Relaxed structures: amorphous Si77B10Al8Mg5 oxide

A learned potential made each cell by melting and quenching, and DFT then relaxed it at 0 K.

A cell of the glass, with its volume free (Al3B3Mg2O65Si27), relaxed in r2SCAN+rVV10:
100
Lattice="10.9744 0 0 0 10.9744 0 0 0 10.9744" pbc="T T T"
O 3.689 8.848 0.349
O 1.612 10.772 0.338
Si 6.397 3.321 0.493
O 9.531 0.025 0.637
O 1.654 5.692 0.565
O 6.359 1.685 0.787
O 8.048 3.429 0.784
Si 8.736 4.916 0.903
Si 8.585 9.687 0.866
O 9.581 8.402 0.966
O 2.24 2.308 1.099
O 10.29 4.566 1.081
Si 2.426 9.618 1.107
O 5.822 7.242 1.197
Mg 8.297 1.489 1.449
O 5.685 4.4 1.483
O 1.247 8.583 1.544
Si 0.635 5.27 1.722
O 7.865 5.72 2.03
Si 6.214 5.865 1.986
Si 10.779 8.13 2.074
O 7.897 9.977 2.304
O 0.007 6.573 2.408
Si 1.625 2.675 2.544
O 3.09 10.191 2.466
O 0.109 2.097 2.615
O 1.449 4.29 2.706
O 8.561 1.695 3.276
O 5.603 10.046 3.265
O 5.601 6.052 3.466
O 10.246 8.793 3.468
O 2.542 2.122 3.721
Si 9.901 2.36 3.737
Si 7.089 9.576 3.66
Si 4.057 10.071 3.735
O 9.695 3.996 3.906
O 7.282 7.983 3.95
Si 6.552 6.672 4.615
O 3.847 8.707 4.579
O 3.806 0.363 4.689
B 3.352 1.651 4.706
O 9.869 6.507 4.822
Si 10.3 8.042 4.915
Si 9.153 5.087 4.976
O 7.574 5.488 5.004
O 10.564 1.66 5.065
O 7.507 10.287 5.072
O 0.897 8.042 5.292
O 3.737 2.473 5.719
O 5.662 7.181 5.86
Si 4.295 8.041 5.988
O 9.408 8.812 6.05
O 9.424 4.315 6.371
O 3.096 7.054 6.419
Si 10.651 0.94 6.465
Si 8.296 9.935 6.451
Si 1.536 7.385 6.617
O 0.853 10.829 6.648
B 4.599 2.162 6.759
O 9.158 0.318 6.913
O 0.69 6.052 7.009
O 4.54 9.207 7.067
O 5.421 3.103 7.246
O 4.609 0.889 7.288
B 8.691 4.504 7.496
O 10.784 2.071 7.62
O 7.328 9.642 7.713
O 1.327 8.464 7.802
O 8.445 5.779 7.931
Si 4.305 10.482 8.024
O 8.205 3.399 8.13
Si 1.261 10.05 8.065
Al 6.529 3.022 8.549
O 2.762 10.477 8.517
Mg 8.848 1.529 8.596
Si 0.598 5.715 8.59
Si 0.355 2.628 9.045
O 0.124 4.207 8.959
O 2.122 5.879 9.053
O 0.1 10.422 9.11
O 7.012 1.422 9.157
O 5.424 10.324 9.25
Si 8.879 6.596 9.266
O 10.506 6.689 9.311
O 8.239 8.04 9.284
Si 6.915 9.066 9.252
O 1.819 2.111 9.422
O 5.741 7.987 9.666
O 6.035 3.785 10
O 10.324 1.859 10.074
Al 5.798 0.796 10.268
O 4.166 1.405 10.365
O 3.31 3.918 10.41
Si 2.798 5.425 10.44
O 8.423 5.702 10.524
Si 2.935 2.365 10.607
Al 0.06 0.255 10.655
O 4.059 6.334 10.661
O 7.399 9.874 10.69
Si 4.812 7.698 10.957

A cell of the glass, with its volume free (Al2B4Mg2O65Si27), relaxed in r2SCAN+rVV10:
100
Lattice="11.3267 0 0 0 11.3267 0 0 0 11.3267" pbc="T T T"
O 8.548 4.244 0.041
O 9.724 1.829 0.105
Si 8.457 8.408 0.076
O 9.051 6.897 0.244
O 3.393 7.761 0.293
O 5.53 3.429 0.625
Si 2.024 8.262 0.936
O 1.024 1.848 0.978
O 7.369 2.046 1.044
Si 4.253 4.36 0.976
Si 8.589 5.533 0.996
O 10.985 10.753 1.099
Al 10.797 1.152 1.287
B 6.123 2.443 1.367
O 3.037 3.453 1.41
O 7.084 5.947 1.455
O 8.007 9.01 1.523
O 1.389 7.075 1.876
Si 1.669 2.865 1.988
O 2.352 9.493 1.976
O 4.652 5.339 2.218
O 0.713 4.151 2.282
O 9.557 5.194 2.266
O 5.485 1.899 2.442
Si 6.05 5.979 2.678
Si 7.584 9.986 2.71
O 6.086 10.605 2.71
O 8.521 11.25 2.864
O 10.515 1.432 3.021
Si 10.883 4.856 3.127
B 0.811 7.251 3.088
B 1.646 9.603 3.099
O 5.701 7.479 3.235
Si 5.463 0.617 3.418
O 2.019 2.099 3.406
O 3.918 0.229 3.615
O 0.092 6.307 3.716
O 0.957 8.525 3.706
O 6.81 5.155 3.851
O 1.505 10.724 3.874
Si 9.534 0.598 3.954
Si 2.493 0.74 4.078
O 7.656 9.05 4.105
O 10.585 3.925 4.414
Si 6.254 8.235 4.556
O 10.045 10.651 4.826
O 6.065 1.052 4.87
O 8.631 1.486 5.014
O 5.326 9.251 5.334
Mg 0.275 9.68 5.264
Si 7.047 5.53 5.401
O 6.843 7.129 5.584
O 2.427 0.844 5.682
Si 11.22 3.28 5.731
Mg 8.825 9.463 5.769
Si 7.335 1.097 5.904
O 11.249 1.638 5.877
O 1.458 3.686 5.945
O 8.551 5.263 5.889
O 5.929 4.691 6.182
O 10.494 8.328 6.162
O 7.398 10.858 6.458
Si 1.164 0.942 6.673
Al 5.851 9.96 6.854
O 3.801 3.223 7.01
O 10.413 3.823 7.014
O 1.301 6.696 7.018
O 7.192 2.148 7.141
O 0.756 10.734 7.106
Si 2.224 3.307 7.342
Si 4.852 4.417 7.339
Si 9.335 4.985 7.286
Si 11.175 7.44 7.337
O 3.913 5.764 7.43
O 4.48 10.707 7.612
O 10.097 6.32 7.826
O 1.635 1.886 7.896
O 6.462 8.734 7.942
Si 2.393 5.991 8.016
O 8.248 4.404 8.309
Si 7.207 3.157 8.448
O 1.895 4.487 8.398
O 0.315 8.532 8.452
O 5.736 3.866 8.59
Si 1.02 9.977 8.6
B 3.957 10.154 8.726
O 2.588 9.988 8.88
O 2.57 6.846 9.365
Si 5.94 8.525 9.444
O 5.202 7.098 9.738
O 4.766 9.64 9.731
O 7.655 2.35 9.765
O 0.223 10.755 9.76
Si 3.797 6.736 10.429
O 7.163 8.56 10.481
O 9.648 9.25 10.734
O 3.886 5.237 11.003
Si 11.077 9.913 11.089
Si 8.376 2.619 11.212
O 0.889 8.736 11.243

A cell of the glass, with its volume free (Al3B3MgO64Si27), relaxed in r2SCAN+rVV10:
98
Lattice="11.2956 0 0 0 11.2956 0 0 0 11.2956" pbc="T T T"
O 5.418 8.174 0.024
O 2.339 7.46 0.176
O 10.812 7.184 0.376
O 1.19 5.187 0.64
Si 1.994 3.798 0.757
Si 0.953 6.764 0.823
O 7.761 6.771 0.756
O 5.845 5.231 1.017
O 7.914 10.341 0.967
O 3.576 3.947 1.068
Si 3.681 10.9 1.429
Mg 6.035 7.199 1.537
Si 2.81 7.886 1.687
Si 5.044 4.044 1.781
O 3.278 9.398 1.814
O 5.304 11.052 1.786
O 1.275 3.012 1.974
O 5.737 2.631 2.06
Si 6.848 10.427 2.143
O 1.37 7.4 2.325
O 2.862 0.572 2.427
O 3.945 6.945 2.46
O 6.603 8.873 2.774
Al 5.714 1.256 3.078
O 7.157 0.28 3.215
O 4.849 4.677 3.292
Si 1.426 3.547 3.487
O 2.259 4.944 3.47
Si 3.66 5.709 3.577
Si 2.922 0.957 4.037
O 11.278 3.941 4.068
O 4.507 1.074 4.303
O 2.173 2.377 4.314
Si 6.74 8.48 4.387
O 7.491 7.041 4.581
O 2.11 11.144 4.896
O 3.782 6.307 5.047
O 5.234 8.475 4.982
O 7.668 9.598 5.008
O 9.23 5.087 5.257
O 0.149 9.819 5.306
Si 10.593 4.223 5.491
O 9.936 7.587 5.523
Si 8.686 6.562 5.624
O 8.941 0.472 5.666
B 1.288 10.48 5.751
Si 4.449 7.434 5.965
O 10.313 2.757 6.119
Si 8.165 10.479 6.25
Si 10.541 8.869 6.295
O 7.706 2.546 6.443
O 0.302 5.04 6.468
Si 9.135 1.776 6.584
O 3.275 8.004 6.892
O 5.547 6.847 6.953
O 9.297 9.616 7.015
O 8.078 6.554 7.148
O 1.611 10.398 7.099
O 6.911 10.778 7.208
O 0.231 8.466 7.51
O 6.286 4.543 7.552
Si 7.286 3.308 7.793
Si 6.657 6.09 7.79
B 1.269 9.302 7.86
Si 0.917 4.932 7.966
O 9.386 1.271 8.114
O 1.631 3.484 8.121
O 8.669 4.016 8.282
O 1.922 6.151 8.255
Si 2.802 7.5 8.394
O 6.065 8.811 8.748
Si 6.325 10.405 8.669
O 6.582 2.224 8.755
O 2.041 8.846 8.898
O 4.915 11.103 8.947
O 3.054 1.494 9.019
O 11.007 4.974 9.044
O 0.442 1.308 9.221
Si 1.705 2.321 9.25
O 4.07 7.142 9.288
O 6.523 6.406 9.449
Si 9.638 4.294 9.545
Si 10.152 1.359 9.554
Si 5.47 7.742 9.815
O 7.359 10.838 9.807
Si 4.179 0.822 9.944
B 6.21 2.643 10.028
O 9.867 2.832 10.231
O 8.983 8.784 10.431
O 9.716 0.133 10.523
O 6.856 3.694 10.55
O 8.935 5.442 10.453
O 5.178 1.933 10.606
O 1.777 2.991 10.703
Si 8.551 10.286 10.743
Al 7.175 5.332 11.095
O 3.49 0.021 11.191
Al 9.185 7.205 11.159

A cell of the glass, with its volume free (Al2B4Mg2O63Si26), relaxed in r2SCAN+rVV10:
97
Lattice="11.3498 0 0 0 11.3498 0 0 0 11.3498" pbc="T T T"
O 9.365 1.51 0.355
O 1.492 1.655 0.424
Si 7.89 5.392 0.402
O 4.057 4.453 0.526
O 1.871 5.917 0.464
O 6.59 4.788 1.141
Si 2.953 1.427 1.161
Si 8.9 9.534 1.321
Si 10.051 6.845 1.432
Si 4.051 8.053 1.354
O 9.082 5.54 1.517
Si 5.082 5.094 1.595
O 4.833 6.691 1.711
O 9.952 10.711 1.656
O 2.492 7.996 1.849
O 3.053 11.285 1.845
Si 9.591 0.951 1.9
Si 1.664 6.605 1.901
O 7.449 9.933 1.877
O 9.342 8.158 2.055
O 4.754 9.241 2.129
O 0.098 6.689 2.192
O 5.57 0.33 2.434
O 3.111 2.449 2.41
O 8.142 0.947 2.706
Si 4.306 10.685 2.662
O 10.639 1.674 2.834
Si 7.037 11.142 2.858
O 4.677 4.55 3.07
O 2.276 5.733 3.102
Si 3.151 2.22 4.031
Si 3.424 5.045 3.959
O 4.191 10.423 4.279
O 2.051 1.174 4.428
Mg 0.247 1.611 4.414
O 6.852 10.439 4.353
O 4.697 2.142 4.51
O 2.595 3.745 4.642
O 6.825 3.261 4.82
O 7.043 5.653 4.834
B 7.549 4.452 5.069
O 3.989 5.908 5.17
Si 5.507 10.209 5.217
B 5.612 2.862 5.279
O 8.836 4.321 5.58
Mg 5.765 6.64 5.66
O 11.321 4.888 5.952
O 5.369 8.678 5.988
Al 1.474 4.127 6.206
O 5.493 11.274 6.426
Si 9.85 5.167 6.524
O 5.206 3.136 6.558
O 9.682 6.824 6.611
O 0.952 2.514 6.654
B 3.586 5.9 6.708
O 3.061 1.034 6.911
O 3.222 7.3 6.856
O 2.653 4.965 7.069
Si 4.179 8.512 7.218
O 4.968 5.633 7.308
O 3.472 9.941 7.328
Si 4.228 0.043 7.434
Si 1.619 1.344 7.535
O 10.096 9.501 7.475
O 0.509 0.168 7.571
Si 5.403 4.118 7.837
Si 10.054 7.872 7.785
O 9.564 4.62 8.063
O 6.976 4.256 8.235
O 0.193 7.53 8.385
Si 10.873 10.563 8.464
O 4.814 8.151 8.667
O 4.708 0.494 8.871
O 8.896 7.687 8.915
O 4.596 3.432 9.045
Si 8.383 3.96 8.97
O 2.118 1.711 9.125
B 0.969 8.421 9.089
O 8.616 2.362 9.214
O 9.938 0.142 9.394
O 2.237 8.163 9.437
O 0.462 9.66 9.43
Al 4.097 1.896 9.642
Si 3.714 7.641 9.76
O 3.63 6.027 9.862
O 11.089 2.449 9.96
Si 9.706 1.581 10.123
O 1.973 3.886 10.326
Si 1.27 2.446 10.384
O 8.385 4.52 10.495
Si 8.837 7.759 10.508
Si 2.904 5.051 10.922
O 7.598 6.882 11.123
O 4.175 8.314 11.136
O 8.745 9.274 11.067
O 10.214 7.132 11.17
O 4 1.666 11.332

A cell of the glass, with its volume free (Al4B4MgO65Si26), relaxed in r2SCAN+rVV10:
100
Lattice="11.2931 0 0 0 11.2931 0 0 0 11.2931" pbc="T T T"
O 4.152 0.714 0.09
O 0.467 2.251 0.096
Si 8.932 7.354 0.083
O 7.065 10.644 0.157
Si 6.507 5.507 0.685
O 7.964 6.196 0.655
Al 1.819 9.143 1.073
O 3.483 9.664 1.168
B 0.216 2.777 1.284
O 6.562 3.993 1.262
O 9.875 7.874 1.273
Si 4.061 11.112 1.487
O 1.219 7.603 1.577
O 5.614 6.401 1.735
Si 6.891 10.231 1.716
O 6.921 8.618 1.814
O 10.406 2.249 1.932
O 1.017 3.704 1.916
Si 11.082 7.335 2.221
O 5.527 10.988 2.16
O 1.112 10.274 2.292
O 7.573 1.827 2.374
O 10.811 5.747 2.509
O 3.128 0.593 2.639
Si 6.903 3.25 2.622
Si 6.233 7.518 2.786
O 8.036 10.688 2.8
Si 0.479 4.644 3.166
Si 1.797 11.262 3.326
Si 10.581 2.134 3.52
O 5.573 2.951 3.53
O 7.913 4.138 3.541
Si 7.958 0.803 3.573
O 7.302 6.683 3.736
O 10.966 8.037 3.663
O 0.597 1.131 3.83
O 5.325 8.35 3.805
O 1.612 5.369 4.042
O 10.93 3.59 4.117
O 9.358 1.359 4.205
Si 7.503 5.324 4.569
O 6.877 0.846 4.769
O 3.599 3.978 4.827
Si 5.132 3.606 4.914
O 3.803 6.631 4.993
Si 10.55 8.663 5.045
O 1.935 10.825 4.952
Si 2.831 5.413 5.107
O 10.454 10.249 5.079
O 6.079 4.86 5.264
Al 0.282 0.17 5.409
Al 4.905 7.885 5.412
O 9.088 8.093 5.465
O 8.525 5.369 5.798
Si 6.003 0.837 6.114
O 0.411 8.255 6.155
O 4.699 11.289 6.167
O 5.31 2.501 6.254
O 6.521 8.004 6.412
Si 8.074 8.467 6.643
Mg 3.139 10.274 6.552
O 11.141 1.199 6.678
O 2.376 5.216 6.658
O 0.674 3.664 6.774
O 4.156 8.664 6.823
O 8.012 10.078 6.811
B 1.972 3.946 6.964
O 9.378 3.22 7.125
O 2.88 2.956 7.335
Si 8.825 4.744 7.268
O 7.009 0.812 7.396
Si 10.878 2.623 7.357
B 0.576 8.57 7.46
Si 4.428 2.821 7.76
O 1.436 9.622 7.833
B 7.745 11.009 7.785
O 10.06 5.615 7.851
O 8.611 7.782 8.018
Al 5.449 8.308 7.969
O 7.528 4.892 8.241
O 5.048 4.157 8.297
O 5.453 6.678 8.418
O 11.218 7.958 8.468
Si 9.914 7.011 8.64
O 4.694 1.611 8.794
O 11.164 2.579 8.946
Si 6.059 5.296 8.857
O 8.162 10.828 9.075
O 6.069 9.367 9.184
O 3.114 10.862 9.158
Si 1.606 10.221 9.412
O 0.578 0.172 9.614
O 2.412 1.996 9.842
Si 3.651 0.953 9.868
Si 0.811 1.745 9.933
Si 7.344 9.821 10.077
O 9.807 6.663 10.197
O 6.009 5.282 10.472
O 8.189 8.553 10.606
O 1.479 9.252 10.638
